Relaxed surfaces of Tm3As2S3 (I4/mmm)

Miller indices refer to the conventional cell with roughly a = 3.8 Å, c = 21.9 Å. A slab's termination, or an adsorbate's site, needn't be the most stable one. Unless it was free, the lattice is the bulk crystal's, which may come from another functional.

A (001) slab (2 As, 3 S and 3 Tm atoms), relaxed in r2SCAN with the first 4 atoms held:
8
Lattice="3.8003 0 0 0 3.8003 0 0 0 24.1732" pbc="T T F"
S 0 0 10.322
Tm 1.9 1.9 11.203
As 1.9 0 13.423
As 0 1.9 13.423
S 1.9 1.9 7.411
Tm 0 0 7.774
Tm 0 0 15.764
S 1.9 1.9 16.57
